Relaxed structures from a DFT study of Au on Zn's site in Zn2SnO4 (P4122)

They can include metastable forms and reference structures, such as a clean host or a free molecule. Learned potentials proposed many of the starting structures, and made any amorphous part.

A periodic cell (AuO64Sn16Zn31, charge +3), relaxed in HSE06:
112
Lattice="6.133 6.133 -8.6148 6.133 -6.133 -8.6148 -6.133 6.133 -8.6148" pbc="T T T"
O 4.522 3.186 -21.654
O 4.54 6.051 -21.676
Zn 6.029 4.574 -21.513
O 7.715 3.146 -21.417
Zn 4.464 7.673 -20.563
O 2.926 4.55 -19.497
O 2.925 1.584 -19.352
Sn 7.565 3.04 -19.363
O 6.177 4.515 -19.395
O 6.18 1.571 -19.29
O 9.073 1.586 -19.268
O 2.946 7.72 -19.314
Zn 4.544 4.571 -18.293
O 1.557 2.888 -17.366
O 1.541 0.092 -17.301
Sn 3.066 1.423 -17.335
O 7.747 2.925 -17.294
O 1.593 6.182 -17.293
Sn 3.079 7.559 -17.251
O 1.605 9.052 -17.331
O 7.71 0.071 -17.241
Zn 6.121 1.372 -17.201
Sn 9.197 1.422 -17.237
O 4.613 6.232 -17.222
Zn 0.024 7.494 -17.238
O 4.538 0.072 -17.142
O 10.741 0.101 -17.131
O 4.501 2.923 -17.112
Zn 1.544 4.533 -16.171
Zn 7.61 4.589 -16.171
Zn 1.53 10.723 -16.154
O 3.182 1.531 -15.2
O 9.416 1.579 -15.158
O 3.209 7.697 -15.188
Zn 4.754 -0.053 -15.066
Zn 10.706 -0.137 -15.123
O 5.993 1.58 -15.108
Sn 4.684 3.123 -15.071
O -0.111 4.501 -15.057
Zn 4.705 6.147 -15.065
Zn -1.381 6.172 -15.072
O -0.07 7.699 -15.147
Sn -1.451 9.174 -15.104
O -0.129 10.704 -15.068
O 3.18 4.561 -14.981
O 6.038 4.592 -15.017
O 1.82 1.787 -14.903
Zn 7.624 1.564 -13.967
Zn 1.56 7.693 -14.027
Au 1.267 1.572 -13.064
O -1.625 3.202 -13.087
O 4.545 -2.942 -13.015
O 4.484 -0.073 -12.974
O 4.464 3.207 -13.023
O -1.592 6.064 -12.988
O 4.573 6.079 -12.974
O 7.705 -2.92 -12.852
Sn 3.066 -1.517 -12.925
Zn 6.102 -1.37 -12.915
Sn 9.16 -1.447 -12.937
O 1.425 -0.346 -12.909
O 7.685 -0.066 -12.89
Zn -0.042 4.846 -12.89
Sn 3.071 4.772 -12.915
Zn 6.124 4.759 -12.914
O 7.704 3.21 -12.833
O 1.442 3.489 -12.752
O 1.567 6.119 -12.848
Zn -1.544 7.692 -11.853
Zn 4.564 7.696 -11.869
Zn 4.576 1.562 -11.844
O 0.307 1.565 -11.258
O -3.205 4.542 -10.855
O 6.206 -4.556 -10.79
Sn 7.57 -3.057 -10.81
O 2.911 -1.587 -10.848
O 6.197 -1.573 -10.839
Zn 7.512 -0.004 -10.77
Sn 7.567 3.062 -10.764
O 2.952 4.62 -10.829
O 6.201 4.556 -10.826
Zn 1.361 6.173 -10.763
O 6.204 1.566 -10.723
O 2.919 1.659 -10.66
O 0.044 4.595 -10.729
Zn 1.375 -0.124 -10.644
Sn 1.477 3.207 -10.631
Zn 4.594 -1.537 -9.727
Zn 4.616 4.57 -9.68
Zn -1.593 4.569 -9.643
Zn 6.121 -4.751 -8.806
O 1.549 0.097 -8.67
O 1.518 2.881 -8.65
O 4.559 0.047 -8.563
Sn 3.091 1.425 -8.625
O 4.623 -3.256 -8.498
O -1.532 2.884 -8.534
O 4.527 2.929 -8.536
Zn 0.035 1.377 -8.417
Zn 1.505 4.58 -7.504
O 3.2 1.571 -6.571
Sn 4.504 -2.905 -6.511
Sn -1.462 3.055 -6.46
O 3.099 -1.5 -6.371
O -0.088 1.567 -6.435
O -2.948 4.516 -6.374
O -0.097 4.546 -6.393
O 3.159 4.511 -6.384
Zn 1.565 1.556 -5.365
Sn 3.03 -1.415 -4.281
O 1.555 -0.064 -4.248
Zn 1.373 -0.012 -2.184

A periodic cell (AuO64Sn16Zn31, charge +2, net moment 3 μB), relaxed in HSE06:
112
Lattice="6.133 6.133 -8.6148 6.133 -6.133 -8.6148 -6.133 6.133 -8.6148" pbc="T T T"
Zn 4.653 6.074 -23.708
O 6.056 4.572 -23.627
O 4.546 3.202 -21.631
O 4.57 6.056 -21.597
Zn 6.076 4.659 -21.518
O 7.717 3.215 -21.441
Zn 4.57 7.683 -20.457
O 2.932 4.547 -19.473
Sn 7.57 3.063 -19.377
O 6.207 4.564 -19.437
O 2.932 1.591 -19.322
O 6.205 1.573 -19.331
O 9.064 1.589 -19.295
O 2.93 7.721 -19.29
Zn 4.565 4.593 -18.304
O 1.574 0.087 -17.263
O 7.707 0.07 -17.285
Sn 3.077 1.434 -17.298
O 1.59 2.909 -17.318
O 7.722 2.931 -17.32
O 1.576 6.206 -17.28
O 1.588 9.064 -17.32
O 4.561 0.074 -17.171
O 10.695 0.073 -17.176
Zn 6.139 1.377 -17.229
Sn 9.195 1.436 -17.239
O 4.563 6.207 -17.173
Zn 0.007 7.517 -17.231
Sn 3.065 7.574 -17.232
O 4.537 2.924 -17.123
Zn 1.552 4.586 -16.169
Zn 1.55 10.702 -16.154
O -0.123 1.543 -15.158
O 3.251 1.544 -15.175
O 9.345 1.584 -15.171
O 3.213 7.717 -15.167
Zn 4.785 -0.024 -15.076
O 6.052 1.578 -15.121
Sn -1.507 3.118 -15.09
Sn 4.738 3.111 -15.079
Zn -1.378 6.145 -15.075
Zn 4.764 6.159 -15.08
O -0.067 7.706 -15.124
Sn -1.435 9.195 -15.08
O 3.202 -1.585 -14.962
O 6.062 -1.57 -15.019
O 9.334 -1.587 -14.98
O -0.074 4.532 -15.026
O 3.192 4.513 -14.973
O 6.076 4.59 -15.018
Au 1.545 1.541 -14.012
Zn 7.685 1.56 -13.978
Zn 1.561 7.684 -14.016
O 4.573 -2.95 -13.017
O 4.533 -0.074 -12.971
O -1.588 3.2 -13.032
O 4.517 3.192 -13.025
O -1.57 6.062 -12.979
O 4.589 6.075 -12.98
Sn 3.114 -1.503 -12.906
Zn 6.145 -1.377 -12.92
Sn 9.193 -1.435 -12.916
O 7.706 -0.065 -12.871
Sn -3.068 4.704 -12.912
Sn 3.109 4.736 -12.922
Zn -0.023 4.782 -12.923
Zn 6.158 4.764 -12.915
O 1.579 6.047 -12.877
O 7.72 -2.918 -12.831
O 1.546 -0.107 -12.831
O 1.546 3.235 -12.824
O 7.717 3.213 -12.829
Zn -1.547 7.686 -11.861
Zn 4.585 1.552 -11.83
O 2.918 -1.573 -10.861
O 2.924 4.533 -10.878
O -3.203 4.553 -10.857
Sn 7.573 -3.057 -10.775
O 6.204 -1.571 -10.82
Zn 7.518 0.007 -10.765
Sn 7.574 3.065 -10.763
O 0.076 4.558 -10.831
O 6.208 4.563 -10.821
Zn 1.381 6.137 -10.775
O 6.216 -4.56 -10.732
Zn 1.375 -0.016 -10.682
O 0.085 1.574 -10.728
O 2.911 1.59 -10.675
O 6.206 1.576 -10.717
Sn 1.435 3.075 -10.703
Zn 4.592 -1.54 -9.69
Zn -1.563 4.569 -9.692
Zn 4.592 4.565 -9.693
Zn 6.116 -4.76 -8.702
O 1.573 0.084 -8.651
O 1.592 2.932 -8.677
O 4.563 0.071 -8.56
Zn -0.006 1.39 -8.601
Sn 3.077 1.439 -8.604
O 4.558 -3.215 -8.521
O -1.581 2.932 -8.526
O 4.548 2.933 -8.523
Zn 1.553 -1.542 -7.543
Zn 1.554 4.585 -7.525
O -0.061 1.584 -6.513
O 3.216 1.588 -6.55
Sn -1.431 3.064 -6.472
O 3.18 -1.56 -6.366
Zn 1.563 1.562 -5.383
O 1.583 -0.061 -4.253
Zn -1.543 1.553 -3.229
Zn 1.39 -0.005 -2.166

A periodic cell (AuO64Sn16Zn31, charge +1, net moment 2 μB), relaxed in HSE06:
112
Lattice="6.133 6.133 -8.6148 6.133 -6.133 -8.6148 -6.133 6.133 -8.6148" pbc="T T T"
Zn 4.674 6.084 -23.706
O 4.547 3.196 -21.634
O 4.57 6.051 -21.595
Sn 3.067 4.691 -21.534
Zn 6.094 4.665 -21.528
O 7.723 3.194 -21.433
Zn 4.579 7.685 -20.463
O 2.934 4.542 -19.477
Sn 7.574 3.068 -19.372
O 6.21 4.566 -19.433
O 2.935 1.585 -19.315
O 6.202 1.587 -19.319
O 9.07 1.599 -19.282
O 2.932 7.717 -19.294
Zn 4.573 4.584 -18.303
O 1.577 0.076 -17.281
O 7.708 0.085 -17.265
Sn 3.082 1.429 -17.28
O 1.594 2.907 -17.32
O 7.722 2.938 -17.316
O 1.575 6.201 -17.282
O 1.588 9.061 -17.323
O 4.568 0.071 -17.18
O 10.691 0.076 -17.177
Zn 6.136 1.384 -17.222
Sn 9.198 1.445 -17.229
O 4.562 6.205 -17.18
Sn 3.065 7.571 -17.236
O 4.54 2.928 -17.122
Zn 1.555 4.576 -16.16
Zn 1.554 10.708 -16.152
O -0.136 1.544 -15.18
O 3.268 1.512 -15.197
O 9.341 1.588 -15.166
O 3.212 7.711 -15.174
Zn 4.779 -0.025 -15.08
O 6.056 1.579 -15.116
Sn -1.488 3.109 -15.084
Sn 4.713 3.092 -15.071
Zn -1.382 6.143 -15.078
Zn 4.752 6.144 -15.079
O -0.071 7.706 -15.132
Sn -1.44 9.194 -15.082
O 3.208 -1.605 -14.973
O 9.333 -1.589 -14.981
O -0.078 4.548 -15.034
O 3.193 4.525 -14.969
O 6.066 4.578 -15.021
O -0.078 10.694 -15.022
Au 1.547 1.525 -14.014
Zn 7.687 1.559 -13.983
Zn 1.559 7.694 -14.014
O 4.576 -2.959 -13.02
O 4.543 -0.088 -12.969
O -1.595 3.199 -13.03
O 4.518 3.198 -13.02
O -1.572 6.061 -12.978
O 4.577 6.065 -12.977
Sn 3.109 -1.511 -12.914
Zn 6.146 -1.384 -12.923
O 7.71 -0.073 -12.872
Sn -3.067 4.695 -12.913
Sn 3.07 4.732 -12.902
Zn 0 4.791 -12.908
Zn 6.141 4.751 -12.915
O 1.585 6.109 -12.858
O 7.723 -2.926 -12.828
O 1.564 -0.166 -12.848
O 7.714 3.209 -12.827
O 1.528 3.363 -12.765
Zn -1.541 7.683 -11.854
Zn 4.575 1.551 -11.84
Zn 4.582 7.676 -11.842
O 2.928 -1.58 -10.861
O -3.206 4.548 -10.86
Sn 7.577 -3.065 -10.77
O 6.209 -1.576 -10.819
Zn 7.518 0.003 -10.767
Sn 7.574 3.063 -10.766
O 0.062 4.592 -10.781
O 2.941 4.577 -10.838
O 6.208 4.559 -10.819
Zn 1.381 6.148 -10.761
O 6.214 -4.564 -10.73
Zn 1.382 -0.002 -10.719
O 0.088 1.583 -10.734
O 2.91 1.597 -10.685
O 6.204 1.571 -10.722
Sn 1.434 3.108 -10.733
Zn 4.588 -1.545 -9.69
Zn -1.565 4.572 -9.684
Zn 4.586 4.573 -9.69
Zn 6.12 -4.763 -8.683
O 1.573 0.082 -8.663
O 1.585 2.935 -8.692
O 4.556 0.077 -8.568
Zn -0.004 1.39 -8.617
Sn 3.068 1.448 -8.623
Zn 6.137 1.382 -8.619
O 4.553 -3.204 -8.518
O -1.583 2.922 -8.526
O 4.548 2.93 -8.523
Zn 1.549 -1.541 -7.542
Zn 1.554 4.584 -7.537
O 3.207 1.587 -6.561
O -0.061 1.571 -6.517
Sn -1.428 3.056 -6.474
O 3.184 -1.562 -6.366
O -0.067 4.554 -6.408
Zn 1.561 1.555 -5.385
O 1.578 -0.07 -4.258
Zn 1.389 -0.009 -2.167

A periodic cell (AuO64Sn16Zn31, net moment 1 μB), relaxed in HSE06:
112
Lattice="6.133 6.133 -8.6148 6.133 -6.133 -8.6148 -6.133 6.133 -8.6148" pbc="T T T"
Zn 4.698 6.148 -23.739
O 6.083 4.612 -23.621
O 4.576 3.216 -21.633
O 4.619 6.08 -21.615
Sn 3.104 4.715 -21.537
Zn 6.154 4.694 -21.497
O 7.739 3.189 -21.431
O 2.962 4.564 -19.488
Sn 7.579 3.043 -19.372
O 6.214 4.541 -19.412
O 2.94 1.587 -19.309
O 6.205 1.563 -19.338
O 9.057 1.556 -19.3
O 2.946 7.729 -19.294
Zn 4.584 4.573 -18.286
O 1.61 2.946 -17.354
O 1.574 0.072 -17.299
O 7.699 0.068 -17.279
O 7.692 2.919 -17.317
O 1.586 6.212 -17.284
O 1.601 9.076 -17.323
O 4.559 0.062 -17.198
O 10.676 0.075 -17.207
Sn 3.07 1.439 -17.244
Zn 6.123 1.372 -17.225
Sn 9.18 1.442 -17.246
O 4.571 6.21 -17.178
Zn 0.018 7.529 -17.233
Sn 3.079 7.578 -17.232
O 4.557 2.928 -17.142
Zn 1.553 4.568 -16.157
Zn 7.652 4.573 -16.158
O -0.16 1.692 -15.369
O 3.262 1.53 -15.206
O 9.329 1.601 -15.188
O 3.217 7.715 -15.172
Zn 4.73 0.001 -15.071
O 6.067 1.57 -15.121
Sn 4.679 3.052 -15.071
O -0.096 4.594 -15.059
Zn 4.743 6.125 -15.077
Zn -1.364 6.184 -15.06
O -0.048 7.743 -15.127
Sn -1.413 9.231 -15.082
O 9.355 -1.562 -14.986
O 3.197 4.538 -14.99
O 6.045 4.551 -15.026
O 3.212 -1.602 -14.937
Au 1.221 1.196 -14.019
Zn 7.686 1.571 -14.008
Zn 1.576 7.682 -13.998
O -1.595 3.203 -13.065
O 4.603 -2.981 -13.011
O 4.543 3.191 -13.012
O 4.556 6.041 -12.979
O -1.565 6.059 -12.979
Sn 3.16 -1.522 -12.861
Zn 6.189 -1.368 -12.944
O 4.599 -0.101 -12.947
O 7.75 -0.052 -12.878
Zn 0.01 4.726 -12.933
Sn 3.054 4.676 -12.93
Zn 6.13 4.739 -12.927
O 1.576 6.069 -12.881
O 7.753 -2.909 -12.845
O 7.72 3.211 -12.834
O 1.539 3.267 -12.793
O 1.699 -0.167 -12.642
Zn -1.533 1.578 -11.854
Zn -1.543 7.682 -11.851
Zn 4.572 1.547 -11.848
Zn 4.578 7.647 -11.845
O -3.194 4.551 -10.87
O 2.934 4.557 -10.858
O 6.226 -4.549 -10.752
Sn 7.604 -3.052 -10.788
O 2.97 -1.654 -10.819
O 6.236 -1.561 -10.831
Zn 7.535 0.013 -10.773
Sn 1.444 3.067 -10.762
Sn 7.582 3.074 -10.772
O 0.068 4.558 -10.803
O 6.216 4.567 -10.826
Zn 1.377 6.12 -10.779
Zn 1.394 -0.029 -10.659
O 0.08 1.568 -10.705
O 2.951 1.605 -10.65
O 6.219 1.58 -10.722
Zn 4.613 -1.525 -9.696
Zn -1.548 4.579 -9.694
Zn 4.579 4.578 -9.718
Zn 6.107 -4.747 -8.735
O 1.591 2.935 -8.695
O 4.485 -3.167 -8.572
O 1.59 0.085 -8.639
O 4.576 0.097 -8.559
Zn 0.005 1.403 -8.605
Sn 3.085 1.466 -8.603
O -1.577 2.934 -8.519
O 4.57 2.956 -8.517
Zn -4.55 4.594 -7.533
Zn 1.554 4.585 -7.54
Sn 4.619 -2.978 -6.529
O -0.06 1.569 -6.511
O 3.228 1.614 -6.547
Sn -1.426 3.059 -6.464
O 3.159 -1.536 -6.376
O -0.069 4.563 -6.412
Zn 1.567 1.562 -5.387
Sn 3.066 -1.433 -4.31
O 1.575 -0.065 -4.264
Zn 1.409 -0.001 -2.17

A periodic cell (AuO64Sn16Zn31, charge -1), relaxed in HSE06:
112
Lattice="6.133 6.133 -8.6148 6.133 -6.133 -8.6148 -6.133 6.133 -8.6148" pbc="T T T"
Zn 4.73 6.146 -23.715
O 4.555 3.194 -21.632
O 4.558 6.049 -21.594
Sn 3.076 4.69 -21.542
Zn 6.148 4.72 -21.517
O 7.739 3.184 -21.437
O 2.945 4.558 -19.486
Sn 7.579 3.046 -19.381
O 6.201 4.532 -19.414
O 2.943 1.587 -19.301
O 6.211 1.562 -19.341
O 9.06 1.558 -19.293
O 2.951 7.73 -19.3
Zn 4.579 4.579 -18.296
O 1.593 0.07 -17.311
O 7.702 0.072 -17.278
O 7.696 2.921 -17.323
O 1.624 2.952 -17.345
O 1.587 6.211 -17.282
O 1.602 9.082 -17.319
O 4.576 0.063 -17.214
O 10.672 0.062 -17.203
Sn 3.088 1.448 -17.224
Zn 6.129 1.38 -17.226
Sn 9.187 1.44 -17.236
O 4.585 2.95 -17.167
O 4.572 6.22 -17.187
Zn 0.016 7.527 -17.233
Sn 3.075 7.582 -17.239
Zn 7.664 4.567 -16.166
Zn 1.565 4.561 -16.139
O -0.19 1.689 -15.417
O 3.361 1.552 -15.234
O 9.325 1.599 -15.18
O 3.216 7.722 -15.179
Zn 4.74 0.026 -15.067
O 6.11 1.586 -15.127
Sn 4.704 3.061 -15.083
O -0.095 4.601 -15.062
Zn 4.742 6.128 -15.083
Zn -1.371 6.169 -15.069
O -0.061 7.723 -15.133
Sn -1.439 9.204 -15.081
O 6.06 -1.564 -15.028
O 9.333 -1.585 -14.987
O 3.221 4.565 -14.993
O 6.063 4.568 -15.029
O -0.083 10.686 -15.026
O 3.211 -1.601 -14.939
Au 1.038 1.035 -14
Zn 7.7 1.563 -14
Zn 1.568 7.696 -14.007
O -1.595 3.205 -13.064
O 4.599 -2.973 -13.009
O 4.57 3.215 -13.012
O -1.56 6.056 -12.978
O 4.573 6.059 -12.977
Sn 3.149 -1.506 -12.864
Zn 6.171 -1.373 -12.936
O 4.602 -0.097 -12.943
O 7.728 -0.065 -12.874
Sn -3.059 4.695 -12.925
Zn 0.033 4.738 -12.937
Sn 3.068 4.7 -12.924
Zn 6.133 4.738 -12.923
O 1.593 6.108 -12.878
O 7.731 -2.928 -12.836
O 7.726 3.21 -12.828
O 1.558 3.356 -12.772
O 1.687 -0.202 -12.588
Zn -1.502 1.566 -11.881
Zn 4.566 1.561 -11.865
Zn -1.54 7.678 -11.843
Zn 4.573 7.659 -11.837
O -3.188 4.548 -10.872
Sn 7.6 -3.058 -10.771
O 2.98 -1.672 -10.819
O 6.234 -1.566 -10.824
Zn 7.534 0.012 -10.773
Sn 1.453 3.081 -10.78
Sn 7.587 3.072 -10.766
O 0.071 4.571 -10.791
O 2.955 4.58 -10.84
O 6.226 4.569 -10.818
Zn 1.388 6.123 -10.778
O 6.225 -4.554 -10.743
Zn 1.364 -0.027 -10.658
O 0.077 1.587 -10.692
O 2.957 1.618 -10.659
O 6.218 1.581 -10.723
Zn 4.607 -1.531 -9.697
Zn -1.543 4.583 -9.695
Zn 4.584 4.575 -9.709
Zn 6.114 -4.772 -8.731
O 1.59 2.937 -8.703
O 4.468 -3.156 -8.574
O 1.586 0.083 -8.646
O 4.571 0.093 -8.568
Zn 0.004 1.422 -8.611
Sn 3.081 1.462 -8.619
O -1.579 2.939 -8.518
O 4.563 2.941 -8.522
Zn -4.563 4.625 -7.506
Zn 1.55 4.587 -7.546
O 3.208 1.592 -6.555
Sn 4.634 -2.99 -6.528
O -0.066 1.577 -6.514
Sn -1.434 3.071 -6.462
O 3.167 -1.541 -6.376
Zn 1.555 1.551 -5.387
O 1.581 -0.069 -4.26
Zn 1.427 -0.001 -2.163

A periodic cell (AuO64Sn16Zn31, charge +3, net moment 4 μB), relaxed in HSE06:
112
Lattice="6.133 6.133 -8.6148 6.133 -6.133 -8.6148 -6.133 6.133 -8.6148" pbc="T T T"
Zn 4.651 6.084 -23.705
O 6.053 4.573 -23.624
O 4.548 3.202 -21.63
O 4.565 6.058 -21.595
Zn 6.076 4.669 -21.51
O 7.715 3.217 -21.44
Zn 4.568 7.682 -20.458
O 2.932 4.544 -19.469
Sn 7.574 3.059 -19.372
O 6.22 4.569 -19.434
O 2.93 1.58 -19.319
O 6.206 1.576 -19.329
O 9.069 1.591 -19.298
O 2.916 7.716 -19.281
Zn 4.575 4.568 -18.31
O 1.575 0.076 -17.263
O 7.708 0.077 -17.286
Sn 3.076 1.43 -17.295
O 1.588 2.903 -17.318
O 7.724 2.94 -17.317
O 1.556 6.208 -17.273
O 1.53 9.017 -17.306
O 4.558 0.071 -17.168
O 10.693 0.081 -17.173
Zn 6.137 1.38 -17.231
Sn 9.191 1.446 -17.243
O 4.575 6.191 -17.181
Sn 3.078 7.545 -17.23
Zn 0.036 7.587 -17.218
O 4.537 2.917 -17.121
Zn 1.549 4.571 -16.163
Zn 1.543 10.716 -16.138
O -0.115 1.547 -15.155
O 3.245 1.539 -15.167
O 9.348 1.592 -15.175
O -0.066 7.704 -15.154
O 3.209 7.708 -15.175
Zn 4.786 -0.026 -15.078
O 6.048 1.576 -15.124
Sn -1.504 3.12 -15.091
Sn 4.736 3.107 -15.079
Zn 4.771 6.154 -15.074
Sn -1.439 9.21 -15.068
O 3.194 -1.591 -14.969
O 9.331 -1.586 -14.978
O -0.084 4.548 -15.028
O 3.194 4.514 -14.977
O 6.08 4.587 -15.018
Zn -1.386 6.156 -15.016
Au 1.547 1.538 -14.017
Zn 7.684 1.549 -13.994
Zn 1.573 7.684 -14.008
O 4.573 -2.954 -13.022
O 4.533 -0.076 -12.97
O -1.595 3.204 -13.034
O 4.523 3.19 -13.024
O -1.573 6.065 -12.964
O 4.589 6.071 -12.982
Sn 3.115 -1.506 -12.915
Zn 6.145 -1.385 -12.929
Sn 9.191 -1.433 -12.911
O 7.701 -0.062 -12.861
Sn -3.072 4.7 -12.904
Sn 3.107 4.73 -12.927
Zn -0.021 4.782 -12.918
Zn 6.155 4.762 -12.916
O 1.578 6.045 -12.882
O 7.724 -2.922 -12.833
O 1.549 -0.099 -12.833
O 1.543 3.224 -12.835
O 7.714 3.199 -12.832
Zn 4.562 1.551 -11.844
Zn -1.547 7.694 -11.844
O 2.925 -1.567 -10.865
O 2.919 4.534 -10.883
Sn 7.578 -3.068 -10.777
O 6.212 -1.575 -10.827
Zn 7.526 -0.012 -10.763
Sn 7.581 3.064 -10.781
O -3.207 4.539 -10.845
O 6.209 4.545 -10.818
O 0.072 4.56 -10.835
Zn 1.381 6.142 -10.774
O 6.216 -4.563 -10.731
Zn 1.385 -0.012 -10.685
O 0.084 1.573 -10.72
O 2.914 1.598 -10.666
O 6.182 1.56 -10.673
Sn 1.427 3.08 -10.715
Zn 4.603 -1.588 -9.733
Zn -1.557 4.576 -9.69
Zn 4.584 4.589 -9.703
Zn 6.118 -4.761 -8.702
O 1.575 2.949 -8.68
O 1.622 0.088 -8.644
O 4.621 0.108 -8.595
Zn -0.004 1.39 -8.607
Sn 3.063 1.502 -8.606
O 4.559 -3.199 -8.521
O -1.604 2.922 -8.533
O 4.562 2.937 -8.522
Zn 1.553 -1.551 -7.536
Zn 1.544 4.607 -7.52
O 3.232 1.577 -6.562
O -0.057 1.582 -6.53
Sn -1.438 3.061 -6.473
O 3.201 -1.528 -6.375
O -0.078 4.556 -6.406
Zn 1.557 1.558 -5.38
O 1.584 -0.068 -4.253
Zn -1.542 1.55 -3.231
Zn 1.383 -0.008 -2.165

A periodic cell (AuO64Sn16Zn31, charge +3), relaxed in DD-RSH-CAM:
112
Lattice="6.133 6.133 -8.6148 6.133 -6.133 -8.6148 -6.133 6.133 -8.6148" pbc="T T T"
O 4.517 3.189 -21.661
O 4.526 6.034 -21.675
Zn 6.032 4.581 -21.52
O 7.718 3.148 -21.408
Zn 4.471 7.667 -20.573
O 2.924 4.544 -19.506
Sn 7.572 3.038 -19.365
O 6.193 4.507 -19.395
O 2.927 1.592 -19.337
O 6.199 1.573 -19.291
O 9.071 1.59 -19.26
O 2.951 7.729 -19.304
Zn 4.55 4.578 -18.294
O 1.564 2.89 -17.374
O 1.548 0.106 -17.305
Sn 3.06 1.435 -17.33
O 7.753 2.927 -17.304
O 1.6 6.199 -17.291
O 1.61 9.054 -17.34
O 7.716 0.087 -17.238
Zn 6.119 1.38 -17.2
Sn 9.197 1.432 -17.239
O 4.604 6.246 -17.216
Zn 0.024 7.507 -17.237
Sn 3.08 7.571 -17.249
O 4.528 0.09 -17.146
O 10.731 0.115 -17.135
O 4.494 2.922 -17.1
Zn 1.538 4.539 -16.169
Zn 7.599 4.601 -16.174
Zn 1.521 10.73 -16.151
O 3.189 1.541 -15.205
O 9.422 1.586 -15.174
O 3.207 7.705 -15.197
Zn 10.674 -0.154 -15.129
Zn 4.737 -0.053 -15.063
O 5.975 1.587 -15.105
Sn 4.678 3.125 -15.071
O -0.136 4.499 -15.06
Zn -1.398 6.181 -15.07
Zn 4.692 6.151 -15.061
O -0.089 7.707 -15.144
Sn -1.465 9.172 -15.099
O -0.151 10.694 -15.068
O 3.181 4.553 -14.97
O 6.022 4.589 -15.018
O 1.848 1.756 -14.881
Zn 7.613 1.557 -13.962
Zn 1.552 7.687 -14.025
Au 1.299 1.56 -13.051
O -1.634 3.201 -13.105
O 4.535 -2.942 -13.024
O 4.479 -0.093 -12.967
O 4.462 3.211 -13.032
O -1.597 6.046 -12.987
O 4.564 6.063 -12.974
Sn 3.064 -1.527 -12.922
Sn 9.161 -1.46 -12.934
Zn 6.103 -1.384 -12.916
O 1.44 -0.348 -12.895
O 7.692 -0.083 -12.889
Zn -0.04 4.822 -12.9
Sn 3.071 4.763 -12.917
Zn 6.124 4.753 -12.912
O 1.569 6.096 -12.853
O 7.711 -2.921 -12.838
O 7.715 3.21 -12.823
O 1.46 3.47 -12.747
Zn -1.54 7.685 -11.852
Zn 4.57 7.691 -11.873
Zn 4.587 1.558 -11.843
O 0.339 1.569 -11.272
O 2.909 -1.596 -10.857
O -3.204 4.537 -10.867
O 6.223 -4.55 -10.798
Sn 7.581 -3.057 -10.807
O 6.216 -1.579 -10.838
Zn 7.525 -0.003 -10.769
Sn 7.579 3.062 -10.764
O 2.95 4.613 -10.843
O 6.221 4.551 -10.825
Zn 1.373 6.171 -10.764
O 6.224 1.573 -10.723
O 0.064 4.584 -10.734
Zn 1.386 -0.131 -10.647
O 2.928 1.671 -10.647
Sn 1.491 3.205 -10.638
Zn 4.601 -1.526 -9.732
Zn 4.621 4.572 -9.685
Zn -1.583 4.577 -9.647
Zn 6.117 -4.746 -8.828
O 1.551 0.115 -8.676
O 1.52 2.882 -8.667
O 4.55 0.067 -8.566
Sn 3.087 1.439 -8.622
O 4.614 -3.255 -8.49
O -1.544 2.892 -8.52
O 4.518 2.931 -8.523
Zn 0.032 1.39 -8.406
Zn 1.493 4.584 -7.503
O 3.195 1.577 -6.579
Sn 4.481 -2.896 -6.517
Sn -1.475 3.056 -6.458
O 3.09 -1.5 -6.364
O -0.107 1.577 -6.434
O -2.952 4.511 -6.358
O -0.118 4.542 -6.394
O 3.15 4.499 -6.372
Zn 1.553 1.553 -5.36
Sn 3.032 -1.423 -4.28
O 1.563 -0.079 -4.247
Zn 1.389 -0.011 -2.186
